Relaxed crystal structures

Hf4Co2In4Sn (P2/m), relaxed in r2SCAN:
{"group": "P2/m", "cell": {"a": 7.438, "b": 3.227, "c": 9.14, "beta": 95.2}, "sites": [["Hf", "2m", 0.3094, 0, 0.1536], ["Hf", "2m", 0.3006, 0, 0.5605], ["Co", "2n", 0.4227, 0.5, 0.3658], ["In", "2n", 0.0374, 0.5, 0.3352], ["In", "2n", 0.3466, 0.5, 0.8562], ["Sn", "1b", 0, 0.5, 0]]}

HfCo5 (P6/mmm), relaxed in r2SCAN:
{"group": "P6/mmm", "cell": {"a": 4.731, "c": 3.951}, "sites": [["Hf", "1a", 0, 0, 0], ["Co", "2c", "1/3", "2/3", 0], ["Co", "3g", 0.5, 0, 0.5]]}

HfCo5 (F-43m), relaxed in r2SCAN:
{"group": "F-43m", "cell": {"a": 6.691}, "sites": [["Hf", "4a", 0, 0, 0], ["Co", "4c", 0.25, 0.25, 0.25], ["Co", "16e", 0.6249, 0.6249, 0.6249]]}

HfCo4Sn (F-43m), relaxed in r2SCAN:
{"group": "F-43m", "cell": {"a": 6.909}, "sites": [["Hf", "4a", 0, 0, 0], ["Sn", "4c", 0.25, 0.25, 0.25], ["Co", "16e", 0.6265, 0.6265, 0.6265]]}

Hf3Co4Sn (P4/mmm), relaxed in r2SCAN:
{"group": "P4/mmm", "cell": {"a": 4.441, "c": 6.322}, "sites": [["Sn", "1a", 0, 0, 0], ["Hf", "1c", 0.5, 0.5, 0], ["Hf", "1b", 0, 0, 0.5], ["Hf", "1d", 0.5, 0.5, 0.5], ["Co", "4i", 0, 0.5, 0.255]]}
